Relaxed structures from a DFT study of an adlayer of atomic Al on Al-terminated NiAl(100)

They can include metastable forms and reference structures, such as a clean host or a free molecule. Learned potentials proposed many of the starting structures, and made any amorphous part.

A slab (Al62Ni36), relaxed in rev-vdW-DF2 with the first 48 atoms held:
98
Lattice="10.3862 0 0 -3.9947 9.5872 0 0 0 25" pbc="T T F"
Al 1.997 0.4 6
Al 5.992 1.198 6
Al -0.399 1.997 6
Al 3.595 2.796 6
Al 7.59 3.595 6
Al 1.198 4.394 6
Al 5.193 5.193 6
Al -1.198 5.992 6
Al 2.796 6.791 6
Al 6.791 7.59 6
Al 0.399 8.389 6
Al 4.394 9.188 6
Ni 0 0 7.44
Ni 3.995 0.799 7.44
Ni 7.989 1.598 7.44
Ni 1.598 2.397 7.44
Ni 5.593 3.196 7.44
Ni -0.799 3.995 7.44
Ni 3.196 4.794 7.44
Ni 7.19 5.593 7.44
Ni 0.799 6.392 7.44
Ni 4.794 7.19 7.44
Ni -1.598 7.989 7.44
Ni 2.397 8.788 7.44
Al 1.997 0.4 8.881
Al 5.992 1.198 8.881
Al -0.399 1.997 8.881
Al 3.595 2.796 8.881
Al 7.59 3.595 8.881
Al 1.198 4.394 8.881
Al 5.193 5.193 8.881
Al -1.198 5.992 8.881
Al 2.796 6.791 8.881
Al 6.791 7.59 8.881
Al 0.399 8.389 8.881
Al 4.394 9.188 8.881
Ni 0 0 10.321
Ni 3.995 0.799 10.321
Ni 7.989 1.598 10.321
Ni 1.598 2.397 10.321
Ni 5.593 3.196 10.321
Ni -0.799 3.995 10.321
Ni 3.196 4.794 10.321
Ni 7.19 5.593 10.321
Ni 0.799 6.392 10.321
Ni 4.794 7.19 10.321
Ni -1.598 7.989 10.321
Ni 2.397 8.788 10.321
Al 5.963 1.218 11.736
Al -0.368 1.977 11.738
Al 7.559 3.616 11.738
Al 1.228 4.375 11.736
Al -1.228 6.012 11.736
Al 2.828 6.77 11.738
Al 0.368 8.41 11.738
Al 4.424 9.168 11.735
Al 1.997 0.4 11.785
Al 3.595 2.796 11.771
Al 5.193 5.193 11.785
Al 6.791 7.59 11.771
Ni 7.987 1.594 13.074
Ni -0.796 3.999 13.075
Ni 0.797 6.388 13.075
Ni 2.399 8.792 13.075
Ni 3.985 0.828 13.267
Ni 1.628 2.399 13.268
Ni 5.562 3.195 13.268
Ni 3.206 4.765 13.267
Ni 7.18 5.621 13.268
Ni 4.824 7.192 13.267
Ni -1.629 7.988 13.267
Ni 6.402 9.559 13.267
Al -0.456 2.035 14.55
Al 7.646 3.558 14.55
Al 2.74 6.828 14.55
Al 0.455 8.351 14.55
Al 6.049 1.16 14.589
Al 1.142 4.433 14.589
Al -1.142 5.955 14.589
Al 4.338 9.225 14.589
Al 1.998 0.399 14.708
Al 5.193 5.194 14.708
Al 3.595 2.796 14.784
Al 6.791 7.59 14.783
Al 10.172 0.217 16.72
Al 4.209 0.58 16.72
Al 1.314 2.51 16.718
Al 5.878 3.08 16.72
Al 2.978 5.014 16.721
Al 7.401 5.376 16.718
Al 4.511 7.302 16.72
Al -1.315 7.875 16.721
Al 7.192 0.398 17.032
Al -0.002 5.193 17.032
Al 8.788 2.796 17.071
Al 1.598 7.59 17.071
Al 3.596 2.797 18.082
Al 6.791 7.59 18.087

A slab (Al62Ni36), relaxed in rev-vdW-DF2 with the first 48 atoms held:
98
Lattice="10.3862 0 0 -3.9947 9.5872 0 0 0 25" pbc="T T F"
Al 1.997 0.4 6
Al 5.992 1.198 6
Al -0.399 1.997 6
Al 3.595 2.796 6
Al 7.59 3.595 6
Al 1.198 4.394 6
Al 5.193 5.193 6
Al -1.198 5.992 6
Al 2.796 6.791 6
Al 6.791 7.59 6
Al 0.399 8.389 6
Al 4.394 9.188 6
Ni 0 0 7.44
Ni 3.995 0.799 7.44
Ni 7.989 1.598 7.44
Ni 1.598 2.397 7.44
Ni 5.593 3.196 7.44
Ni -0.799 3.995 7.44
Ni 3.196 4.794 7.44
Ni 7.19 5.593 7.44
Ni 0.799 6.392 7.44
Ni 4.794 7.19 7.44
Ni -1.598 7.989 7.44
Ni 2.397 8.788 7.44
Al 1.997 0.4 8.881
Al 5.992 1.198 8.881
Al -0.399 1.997 8.881
Al 3.595 2.796 8.881
Al 7.59 3.595 8.881
Al 1.198 4.394 8.881
Al 5.193 5.193 8.881
Al -1.198 5.992 8.881
Al 2.796 6.791 8.881
Al 6.791 7.59 8.881
Al 0.399 8.389 8.881
Al 4.394 9.188 8.881
Ni 0 0 10.321
Ni 3.995 0.799 10.321
Ni 7.989 1.598 10.321
Ni 1.598 2.397 10.321
Ni 5.593 3.196 10.321
Ni -0.799 3.995 10.321
Ni 3.196 4.794 10.321
Ni 7.19 5.593 10.321
Ni 0.799 6.392 10.321
Ni 4.794 7.19 10.321
Ni -1.598 7.989 10.321
Ni 2.397 8.788 10.321
Al 1.958 0.424 11.742
Al 6.027 1.172 11.73
Al 3.56 2.822 11.734
Al 7.622 3.574 11.729
Al 5.16 5.217 11.742
Al -1.162 5.975 11.734
Al 6.752 7.612 11.749
Al 0.432 8.367 11.733
Al -0.397 1.996 11.783
Al 1.196 4.404 11.78
Al 2.796 6.787 11.782
Al 4.402 9.179 11.793
Ni 3.998 0.798 13.057
Ni 5.6 3.185 13.057
Ni 7.21 5.58 13.066
Ni -1.583 7.988 13.066
Ni 8.012 1.587 13.246
Ni -0.782 3.987 13.245
Ni 2.42 8.756 13.24
Ni 10.352 0.04 13.325
Ni 1.564 2.446 13.281
Ni 3.158 4.815 13.27
Ni 0.817 6.388 13.293
Ni 4.73 7.188 13.332
Al 2.086 0.388 14.537
Al 5.921 1.226 14.532
Al 3.649 2.762 14.545
Al 5.234 5.115 14.549
Al 6.871 7.52 14.516
Al 7.531 3.642 14.559
Al -1.218 6.041 14.603
Al 0.337 8.412 14.587
Al 4.344 9.211 14.749
Al -0.433 2.034 14.766
Al 1.173 4.427 14.79
Al 2.742 6.82 14.834
Al -3.666 9.379 16.52
Al 5.172 6.958 16.597
Al 7.426 1.92 16.714
Al 1.812 2.297 16.724
Al -1.066 4.22 16.689
Al 3.354 4.611 16.734
Al 1.833 9.108 16.727
Al 6.326 4.424 17.048
Al -2.376 6.765 17.033
Al -0.898 9.124 17.009
Al 4.615 2.073 17.093
Al 4.354 9.225 17.832
Al 2.752 6.917 17.912
Al -0.523 1.935 18.002

A slab (Al62Ni36), relaxed in rev-vdW-DF2 with the first 48 atoms held:
98
Lattice="10.3862 0 0 -3.9947 9.5872 0 0 0 25" pbc="T T F"
Al 1.997 0.4 6
Al 5.992 1.198 6
Al -0.399 1.997 6
Al 3.595 2.796 6
Al 7.59 3.595 6
Al 1.198 4.394 6
Al 5.193 5.193 6
Al -1.198 5.992 6
Al 2.796 6.791 6
Al 6.791 7.59 6
Al 0.399 8.389 6
Al 4.394 9.188 6
Ni 0 0 7.44
Ni 3.995 0.799 7.44
Ni 7.989 1.598 7.44
Ni 1.598 2.397 7.44
Ni 5.593 3.196 7.44
Ni -0.799 3.995 7.44
Ni 3.196 4.794 7.44
Ni 7.19 5.593 7.44
Ni 0.799 6.392 7.44
Ni 4.794 7.19 7.44
Ni -1.598 7.989 7.44
Ni 2.397 8.788 7.44
Al 1.997 0.4 8.881
Al 5.992 1.198 8.881
Al -0.399 1.997 8.881
Al 3.595 2.796 8.881
Al 7.59 3.595 8.881
Al 1.198 4.394 8.881
Al 5.193 5.193 8.881
Al -1.198 5.992 8.881
Al 2.796 6.791 8.881
Al 6.791 7.59 8.881
Al 0.399 8.389 8.881
Al 4.394 9.188 8.881
Ni 0 0 10.321
Ni 3.995 0.799 10.321
Ni 7.989 1.598 10.321
Ni 1.598 2.397 10.321
Ni 5.593 3.196 10.321
Ni -0.799 3.995 10.321
Ni 3.196 4.794 10.321
Ni 7.19 5.593 10.321
Ni 0.799 6.392 10.321
Ni 4.794 7.19 10.321
Ni -1.598 7.989 10.321
Ni 2.397 8.788 10.321
Al 2.034 0.375 11.736
Al -0.439 2.024 11.745
Al 3.614 2.766 11.732
Al 1.153 4.396 11.743
Al 5.215 5.178 11.729
Al 2.77 6.808 11.738
Al 6.826 7.584 11.732
Al 4.375 9.229 11.743
Al 6.003 1.205 11.774
Al 7.574 3.605 11.78
Al -1.2 5.979 11.774
Al 0.416 8.378 11.779
Ni 3.179 4.752 13.048
Ni 4.825 7.222 13.047
Ni 0.039 0.026 13.099
Ni 1.589 2.351 13.099
Ni 4.041 0.786 13.214
Ni -1.568 7.951 13.214
Ni 7.948 1.655 13.285
Ni 5.574 3.188 13.259
Ni -0.867 4.011 13.284
Ni 7.191 5.613 13.258
Ni 0.758 6.377 13.283
Ni 2.395 8.832 13.285
Al 1.241 4.304 14.549
Al 5.109 5.25 14.525
Al 2.88 6.735 14.48
Al 4.495 9.184 14.549
Al 1.991 0.404 14.594
Al -0.346 1.962 14.599
Al 3.52 2.805 14.604
Al 6.754 7.655 14.604
Al 0.366 8.411 14.703
Al 5.963 1.221 14.782
Al 7.533 3.634 14.76
Al -1.229 6.01 14.782
Al 1.124 6.202 16.515
Al 2.696 8.563 16.512
Al 8.262 1.454 16.733
Al 5.252 3.484 16.737
Al -0.558 3.8 16.734
Al 6.796 5.797 16.737
Al 3.091 1.318 16.963
Al 3.97 6.012 17.01
Al -2.423 8.618 16.961
Al 2.319 3.801 17.137
Al 5.373 8.388 17.137
Al 0.208 8.518 17.585
Al 5.799 1.141 17.839
Al -1.217 6.192 17.841

A slab (Al64Ni36), relaxed in rev-vdW-DF2 with the first 48 atoms held:
100
Lattice="10.3862 0 0 -3.9947 9.5872 0 0 0 25" pbc="T T F"
Al 1.997 0.4 6
Al 5.992 1.198 6
Al -0.399 1.997 6
Al 3.595 2.796 6
Al 7.59 3.595 6
Al 1.198 4.394 6
Al 5.193 5.193 6
Al -1.198 5.992 6
Al 2.796 6.791 6
Al 6.791 7.59 6
Al 0.399 8.389 6
Al 4.394 9.188 6
Ni 0 0 7.44
Ni 3.995 0.799 7.44
Ni 7.989 1.598 7.44
Ni 1.598 2.397 7.44
Ni 5.593 3.196 7.44
Ni -0.799 3.995 7.44
Ni 3.196 4.794 7.44
Ni 7.19 5.593 7.44
Ni 0.799 6.392 7.44
Ni 4.794 7.19 7.44
Ni -1.598 7.989 7.44
Ni 2.397 8.788 7.44
Al 1.997 0.4 8.881
Al 5.992 1.198 8.881
Al -0.399 1.997 8.881
Al 3.595 2.796 8.881
Al 7.59 3.595 8.881
Al 1.198 4.394 8.881
Al 5.193 5.193 8.881
Al -1.198 5.992 8.881
Al 2.796 6.791 8.881
Al 6.791 7.59 8.881
Al 0.399 8.389 8.881
Al 4.394 9.188 8.881
Ni 0 0 10.321
Ni 3.995 0.799 10.321
Ni 7.989 1.598 10.321
Ni 1.598 2.397 10.321
Ni 5.593 3.196 10.321
Ni -0.799 3.995 10.321
Ni 3.196 4.794 10.321
Ni 7.19 5.593 10.321
Ni 0.799 6.392 10.321
Ni 4.794 7.19 10.321
Ni -1.598 7.989 10.321
Ni 2.397 8.788 10.321
Al 5.955 1.223 11.738
Al -0.363 1.973 11.737
Al 7.553 3.62 11.738
Al 1.235 4.37 11.737
Al -1.235 6.017 11.738
Al 2.833 6.767 11.737
Al 0.363 8.413 11.738
Al 4.431 9.163 11.737
Al 1.997 0.399 11.776
Al 3.595 2.796 11.776
Al 5.194 5.193 11.776
Al 6.791 7.59 11.776
Ni 7.99 1.597 13.064
Ni -0.798 3.994 13.064
Ni 0.8 6.391 13.065
Ni 2.398 8.787 13.065
Ni 3.952 0.827 13.274
Ni 1.639 2.37 13.271
Ni 5.55 3.224 13.275
Ni 3.237 4.766 13.271
Ni 7.148 5.621 13.275
Ni 4.835 7.163 13.271
Ni -1.641 8.018 13.274
Ni -3.954 9.56 13.271
Al 6.051 1.159 14.543
Al -0.458 2.036 14.546
Al 7.649 3.556 14.543
Al 1.141 4.433 14.546
Al -1.139 5.953 14.543
Al 2.739 6.83 14.546
Al 0.458 8.35 14.544
Al 4.336 9.226 14.546
Al 1.995 0.401 14.795
Al 3.592 2.798 14.795
Al 5.19 5.195 14.795
Al 6.788 7.592 14.795
Al 9.929 0.304 16.741
Al 4.436 0.504 16.73
Al 1.141 2.702 16.741
Al 6.032 2.902 16.727
Al 2.737 5.099 16.744
Al 7.63 5.299 16.727
Al 4.335 7.496 16.744
Al -1.156 7.695 16.73
Al 7.183 0.406 17.104
Al 8.78 2.802 17.102
Al -0.009 5.198 17.104
Al 1.589 7.596 17.106
Al 1.992 0.403 17.937
Al 3.591 2.8 17.937
Al 5.189 5.196 17.937
Al 6.786 7.593 17.937

A slab (Al64Ni36), relaxed in rev-vdW-DF2 with the first 48 atoms held:
100
Lattice="10.3862 0 0 -3.9947 9.5872 0 0 0 25" pbc="T T F"
Al 1.997 0.4 6
Al 5.992 1.198 6
Al -0.399 1.997 6
Al 3.595 2.796 6
Al 7.59 3.595 6
Al 1.198 4.394 6
Al 5.193 5.193 6
Al -1.198 5.992 6
Al 2.796 6.791 6
Al 6.791 7.59 6
Al 0.399 8.389 6
Al 4.394 9.188 6
Ni 0 0 7.44
Ni 3.995 0.799 7.44
Ni 7.989 1.598 7.44
Ni 1.598 2.397 7.44
Ni 5.593 3.196 7.44
Ni -0.799 3.995 7.44
Ni 3.196 4.794 7.44
Ni 7.19 5.593 7.44
Ni 0.799 6.392 7.44
Ni 4.794 7.19 7.44
Ni -1.598 7.989 7.44
Ni 2.397 8.788 7.44
Al 1.997 0.4 8.881
Al 5.992 1.198 8.881
Al -0.399 1.997 8.881
Al 3.595 2.796 8.881
Al 7.59 3.595 8.881
Al 1.198 4.394 8.881
Al 5.193 5.193 8.881
Al -1.198 5.992 8.881
Al 2.796 6.791 8.881
Al 6.791 7.59 8.881
Al 0.399 8.389 8.881
Al 4.394 9.188 8.881
Ni 0 0 10.321
Ni 3.995 0.799 10.321
Ni 7.989 1.598 10.321
Ni 1.598 2.397 10.321
Ni 5.593 3.196 10.321
Ni -0.799 3.995 10.321
Ni 3.196 4.794 10.321
Ni 7.19 5.593 10.321
Ni 0.799 6.392 10.321
Ni 4.794 7.19 10.321
Ni -1.598 7.989 10.321
Ni 2.397 8.788 10.321
Al 5.956 1.222 11.738
Al -0.363 1.974 11.738
Al 7.554 3.619 11.738
Al 1.234 4.37 11.738
Al -1.234 6.016 11.738
Al 2.833 6.767 11.738
Al 0.364 8.413 11.739
Al 4.431 9.164 11.738
Al 1.998 0.4 11.775
Al 3.595 2.796 11.776
Al 5.193 5.193 11.775
Al 6.791 7.59 11.776
Ni 7.99 1.597 13.066
Ni -0.799 3.994 13.066
Ni 0.8 6.391 13.066
Ni 2.398 8.787 13.067
Ni 3.95 0.829 13.273
Ni 1.641 2.368 13.271
Ni 5.548 3.225 13.273
Ni 3.239 4.765 13.271
Ni 7.147 5.622 13.271
Ni 4.837 7.161 13.27
Ni -1.641 8.02 13.273
Ni -3.951 9.56 13.271
Al 6.05 1.16 14.543
Al -0.457 2.036 14.546
Al 7.648 3.557 14.543
Al 1.141 4.433 14.545
Al -1.141 5.954 14.543
Al 2.739 6.83 14.546
Al 0.458 8.351 14.544
Al 4.338 9.226 14.545
Al 1.995 0.402 14.796
Al 3.593 2.799 14.795
Al 5.191 5.195 14.795
Al 6.789 7.592 14.794
Al 9.924 0.311 16.742
Al 4.435 0.504 16.726
Al 1.135 2.705 16.742
Al 6.034 2.904 16.725
Al 2.734 5.105 16.742
Al 7.63 5.299 16.724
Al 4.33 7.499 16.742
Al -1.156 7.697 16.725
Al 7.18 0.407 17.117
Al 8.778 2.804 17.119
Al -0.011 5.2 17.115
Al 1.587 7.597 17.12
Al 1.99 0.405 17.938
Al 3.588 2.801 17.937
Al 5.186 5.198 17.938
Al 6.784 7.595 17.937

A slab (Al48Ni36), relaxed in rev-vdW-DF2 with the first 48 atoms held:
84
Lattice="10.3862 0 0 -3.9947 9.5872 0 0 0 25" pbc="T T F"
Al 1.997 0.4 6
Al 5.992 1.198 6
Al -0.399 1.997 6
Al 3.595 2.796 6
Al 7.59 3.595 6
Al 1.198 4.394 6
Al 5.193 5.193 6
Al -1.198 5.992 6
Al 2.796 6.791 6
Al 6.791 7.59 6
Al 0.399 8.389 6
Al 4.394 9.188 6
Ni 0 0 7.44
Ni 3.995 0.799 7.44
Ni 7.989 1.598 7.44
Ni 1.598 2.397 7.44
Ni 5.593 3.196 7.44
Ni -0.799 3.995 7.44
Ni 3.196 4.794 7.44
Ni 7.19 5.593 7.44
Ni 0.799 6.392 7.44
Ni 4.794 7.19 7.44
Ni -1.598 7.989 7.44
Ni 2.397 8.788 7.44
Al 1.997 0.4 8.881
Al 5.992 1.198 8.881
Al -0.399 1.997 8.881
Al 3.595 2.796 8.881
Al 7.59 3.595 8.881
Al 1.198 4.394 8.881
Al 5.193 5.193 8.881
Al -1.198 5.992 8.881
Al 2.796 6.791 8.881
Al 6.791 7.59 8.881
Al 0.399 8.389 8.881
Al 4.394 9.188 8.881
Ni 0 0 10.321
Ni 3.995 0.799 10.321
Ni 7.989 1.598 10.321
Ni 1.598 2.397 10.321
Ni 5.593 3.196 10.321
Ni -0.799 3.995 10.321
Ni 3.196 4.794 10.321
Ni 7.19 5.593 10.321
Ni 0.799 6.392 10.321
Ni 4.794 7.19 10.321
Ni -1.598 7.989 10.321
Ni 2.397 8.788 10.321
Al 1.997 0.4 11.775
Al 5.992 1.198 11.774
Al -0.4 1.996 11.774
Al 3.595 2.796 11.774
Al 7.589 3.595 11.774
Al 1.198 4.395 11.774
Al 5.193 5.193 11.774
Al -1.198 5.992 11.774
Al 2.797 6.791 11.774
Al 6.791 7.59 11.774
Al 0.4 8.39 11.774
Al 4.394 9.187 11.774
Ni 10.384 -0.001 13.259
Ni 3.995 0.8 13.261
Ni 7.988 1.596 13.26
Ni 1.598 2.398 13.26
Ni 5.592 3.194 13.259
Ni -0.799 3.995 13.255
Ni 3.196 4.796 13.258
Ni 7.19 5.593 13.26
Ni 0.801 6.394 13.259
Ni 4.795 7.19 13.261
Ni -1.596 7.991 13.259
Ni 2.396 8.787 13.26
Al 1.996 0.4 14.626
Al 5.992 1.198 14.628
Al -0.4 1.998 14.624
Al 3.594 2.798 14.627
Al 7.59 3.595 14.625
Al 1.198 4.396 14.625
Al 5.193 5.192 14.626
Al -1.197 5.992 14.624
Al 2.798 6.792 14.627
Al 6.793 7.591 14.627
Al 0.399 8.391 14.628
Al 4.394 9.186 14.627
